Relaxed structures: Fm-3m Pt(110) on I41/a CaWO4(112)

9 cells of Pt(110) on 2 of CaWO4(112), with [1-11] along [11-1]; the film is strained by +2.1% and −1.2% in the plane and −0.3% along its normal. The learned potential PET-MAD placed the film on the substrate, for up to three pairs of terminations. DFT then relaxed up to 6 Å on each side of the interface, with the rest of the substrate held and the rest of the film rigid, and the same atoms of each slab alone.

The interface (Ca24O96Pt81W24), relaxed in r2SCAN+rVV10:
225
Lattice="6.732 0 0 0 14.7692 0 0 0 44.8" pbc="T T F"
O 0.196 5.688 6.933
O 0.196 13.072 6.933
O 3.907 5.942 7.856
O 3.907 13.327 7.856
O 1.712 0.399 8.065
O 1.712 7.784 8.065
O 4.315 1.527 8.242
O 4.315 8.911 8.242
W 3.347 0.044 8.637
W 0.002 5.483 8.619
W 3.347 7.429 8.637
W 0.002 12.868 8.619
Ca 6.627 1.698 8.806
Ca 3.489 3.776 8.765
O 5.79 3.942 8.812
Ca 6.627 9.083 8.806
Ca 3.489 11.16 8.765
O 5.79 11.327 8.812
O 1.61 5.08 9.329
O 1.61 12.464 9.329
O 6.029 6.965 9.425
O 6.029 14.35 9.425
O 2.004 2.258 9.999
O 2.004 9.643 9.999
O 3.331 7.13 10.425
O 3.331 14.515 10.425
O 5.972 2.203 10.979
O 5.972 9.587 10.979
O 3.791 4.058 11.068
O 3.791 11.443 11.068
O 6.373 5.136 11.502
O 6.373 12.521 11.502
W 2.013 1.849 11.742
Ca 2.003 5.554 11.725
Ca 5.35 7.351 11.742
W 2.013 9.234 11.742
Ca 2.003 12.939 11.725
Ca 5.35 14.735 11.742
W 5.383 3.684 11.787
W 5.383 11.068 11.787
O 1.012 0.387 11.987
O 1.012 7.772 11.987
O 3.624 1.552 12.458
O 3.624 8.936 12.458
O 1.362 3.298 12.562
O 1.362 10.683 12.562
O 4.035 5.851 13.099
O 4.035 13.235 13.099
O 5.352 3.38 13.542
O 5.352 10.765 13.542
O 1.303 5.915 14.067
O 1.303 13.3 14.067
O 5.765 0.312 14.172
O 5.765 7.697 14.172
O 1.646 1.469 14.589
O 1.646 8.854 14.589
W 0.657 0 14.864
Ca 4.023 1.846 14.864
Ca 0.657 3.692 14.864
W 4.023 5.538 14.864
W 0.657 7.385 14.864
Ca 4.023 9.231 14.864
Ca 0.657 11.077 14.864
W 4.023 12.923 14.864
O 3.034 4.069 15.139
O 3.034 11.454 15.139
O 5.646 5.226 15.556
O 5.646 12.611 15.556
O 3.376 7.008 15.661
O 3.376 14.392 15.661
O 6.06 2.158 16.187
O 6.06 9.543 16.187
O 0.645 7.072 16.629
O 0.645 14.457 16.629
O 3.328 2.223 17.154
O 3.328 9.608 17.154
O 1.058 4.004 17.259
O 1.058 11.389 17.259
O 3.671 5.162 17.676
O 3.671 12.546 17.676
Ca 2.682 0 17.951
W 6.048 1.846 17.951
W 2.682 3.692 17.951
Ca 6.048 5.538 17.951
Ca 2.682 7.385 17.951
W 6.048 9.231 17.951
W 2.682 11.077 17.951
Ca 6.048 12.923 17.951
O 5.059 0.377 18.227
O 5.059 7.761 18.227
O 0.939 1.534 18.644
O 0.939 8.919 18.644
O 5.401 3.315 18.749
O 5.401 10.7 18.749
O 1.353 5.851 19.274
O 1.353 13.235 19.274
O 2.67 3.38 19.716
O 2.67 10.765 19.716
O 3.083 0.27 20.328
O 5.388 5.931 20.255
O 3.12 7.715 20.337
O 5.379 13.341 20.29
O 5.697 8.875 20.747
O 5.678 1.457 20.778
Ca 1.355 1.835 20.993
Ca 4.69 3.691 21.007
W 1.343 5.571 21.042
W 4.732 7.401 21.043
Ca 1.366 9.245 20.998
Ca 4.686 11.114 21.008
W 4.682 0.01 21.101
W 1.356 12.989 21.052
O 0.376 4.07 21.357
O 0.368 11.508 21.417
O 2.987 5.28 21.671
O 2.977 12.655 21.713
O 0.715 7.081 21.76
O 0.739 14.462 21.833
O 3.4 2.054 22.277
O 3.413 9.561 22.352
O 4.731 7.113 22.819
O 4.703 14.435 22.87
O 0.722 2.177 23.223
O 0.668 9.595 23.211
O 5.172 4.213 23.293
O 5.094 11.547 23.326
O 1.056 5.305 23.646
W 0.102 3.775 23.814
W 0.056 11.192 23.806
O 1.051 12.703 23.763
W 3.395 1.851 24.072
Ca 3.341 5.541 24.095
Ca 0.115 7.504 24.077
W 3.403 9.204 24.105
Ca 0.065 0.143 24.233
Ca 3.356 12.936 24.238
O 2.425 7.747 24.384
O 5.059 1.691 24.598
O 2.433 0.378 24.651
O 2.764 3.373 24.693
O 5.025 8.886 24.814
O 2.728 10.685 24.902
O 6.624 10.938 25.524
O 6.729 3.621 25.555
Pt 2.609 0.586 26.921
Pt 0.316 2.178 27.049
Pt 4.897 8.799 27.019
Pt 4.851 13.744 26.96
Pt 4.76 3.918 27.089
Pt 2.55 5.537 27.092
Pt 0.361 7.128 27.06
Pt 2.648 10.467 27.058
Pt 0.354 12.174 27.073
Pt 4.81 1.431 28.245
Pt 4.845 6.343 28.234
Pt 2.598 7.97 28.224
Pt 2.641 12.931 28.228
Pt 0.342 14.576 28.206
Pt 2.564 3.08 28.255
Pt 0.397 9.616 28.302
Pt 4.885 11.304 28.304
Pt 0.336 4.71 28.356
Pt 2.605 0.596 29.603
Pt 4.862 8.8 29.639
Pt 0.358 2.226 29.726
Pt 2.623 10.454 29.653
Pt 0.384 12.127 29.732
Pt 4.86 13.737 29.723
Pt 4.836 3.886 29.759
Pt 2.616 5.539 29.784
Pt 0.376 7.172 29.768
Pt 0.386 14.566 31.049
Pt 4.839 1.405 31.056
Pt 2.605 3.036 31.064
Pt 0.364 4.698 31.099
Pt 4.856 6.369 31.062
Pt 2.63 8.03 31.062
Pt 0.368 9.645 31.072
Pt 4.849 11.259 31.076
Pt 2.619 12.918 31.055
Pt 2.61 0.609 32.461
Pt 0.366 2.25 32.461
Pt 4.854 3.891 32.461
Pt 2.61 5.532 32.461
Pt 0.366 7.173 32.461
Pt 4.854 8.814 32.461
Pt 2.61 10.455 32.461
Pt 0.366 12.096 32.461
Pt 4.854 13.737 32.461
Pt 4.855 1.43 33.817
Pt 2.611 3.071 33.817
Pt 0.367 4.712 33.817
Pt 4.855 6.353 33.817
Pt 2.611 7.994 33.817
Pt 0.367 9.635 33.817
Pt 4.855 11.276 33.817
Pt 2.611 12.917 33.817
Pt 0.367 14.558 33.817
Pt 2.613 0.611 35.192
Pt 0.369 2.252 35.192
Pt 4.857 3.893 35.192
Pt 2.613 5.534 35.192
Pt 0.369 7.175 35.192
Pt 4.857 8.816 35.192
Pt 2.613 10.457 35.192
Pt 0.369 12.098 35.192
Pt 4.857 13.739 35.192
Pt 4.863 1.431 36.691
Pt 2.619 3.072 36.691
Pt 0.375 4.713 36.691
Pt 4.863 6.354 36.691
Pt 2.619 7.995 36.691
Pt 0.375 9.636 36.691
Pt 4.863 11.277 36.691
Pt 2.619 12.918 36.691
Pt 0.375 14.559 36.691
Pt 2.622 0.61 37.855
Pt 0.378 2.251 37.855
Pt 4.866 3.893 37.855
Pt 2.622 5.534 37.855
Pt 0.378 7.175 37.855
Pt 4.866 8.816 37.855
Pt 2.622 10.457 37.855
Pt 0.378 12.098 37.855
Pt 4.866 13.739 37.855

The strained slab of Fm-3m Pt(110) alone (Pt81), relaxed in r2SCAN+rVV10:
81
Lattice="6.732 0 0 0 14.7692 0 0 0 24" pbc="T T F"
Pt 2.626 0.589 6.638
Pt 0.382 2.229 6.638
Pt 4.87 3.87 6.638
Pt 2.626 5.511 6.638
Pt 0.382 7.152 6.638
Pt 4.87 8.793 6.639
Pt 2.626 10.434 6.639
Pt 0.382 12.075 6.638
Pt 4.871 13.716 6.638
Pt 4.87 1.409 7.776
Pt 2.626 3.051 7.776
Pt 0.381 4.692 7.776
Pt 4.869 6.333 7.776
Pt 2.626 7.974 7.776
Pt 0.382 9.615 7.776
Pt 4.87 11.256 7.776
Pt 2.626 12.897 7.776
Pt 0.382 14.538 7.776
Pt 2.623 0.592 9.292
Pt 0.379 2.233 9.292
Pt 4.867 3.874 9.292
Pt 2.623 5.515 9.292
Pt 0.379 7.156 9.292
Pt 4.867 8.797 9.292
Pt 2.623 10.438 9.292
Pt 0.379 12.079 9.292
Pt 4.867 13.72 9.292
Pt 4.867 1.413 10.611
Pt 2.623 3.054 10.611
Pt 0.378 4.695 10.611
Pt 4.866 6.336 10.611
Pt 2.623 7.977 10.611
Pt 0.378 9.618 10.611
Pt 4.866 11.259 10.611
Pt 2.623 12.9 10.611
Pt 0.379 14.541 10.611
Pt 2.622 0.594 12.008
Pt 0.378 2.235 12.008
Pt 4.866 3.876 12.008
Pt 2.622 5.517 12.008
Pt 0.378 7.158 12.008
Pt 4.866 8.799 12.008
Pt 2.622 10.44 12.008
Pt 0.378 12.081 12.008
Pt 4.866 13.722 12.008
Pt 4.867 1.415 13.364
Pt 2.623 3.056 13.364
Pt 0.379 4.697 13.364
Pt 4.867 6.338 13.364
Pt 2.623 7.979 13.364
Pt 0.379 9.62 13.364
Pt 4.867 11.261 13.364
Pt 2.623 12.902 13.364
Pt 0.379 14.543 13.364
Pt 2.625 0.596 14.739
Pt 0.381 2.237 14.739
Pt 4.869 3.878 14.739
Pt 2.625 5.519 14.739
Pt 0.381 7.16 14.739
Pt 4.869 8.801 14.739
Pt 2.625 10.442 14.739
Pt 0.381 12.083 14.739
Pt 4.869 13.724 14.739
Pt 4.875 1.416 16.238
Pt 2.631 3.058 16.238
Pt 0.387 4.699 16.238
Pt 4.875 6.34 16.238
Pt 2.631 7.981 16.238
Pt 0.387 9.621 16.238
Pt 4.875 11.262 16.238
Pt 2.631 12.904 16.238
Pt 0.387 14.545 16.238
Pt 2.634 0.596 17.402
Pt 0.39 2.236 17.402
Pt 4.878 3.878 17.402
Pt 2.634 5.519 17.402
Pt 0.39 7.16 17.402
Pt 4.878 8.801 17.402
Pt 2.634 10.442 17.402
Pt 0.39 12.083 17.402
Pt 4.878 13.724 17.402
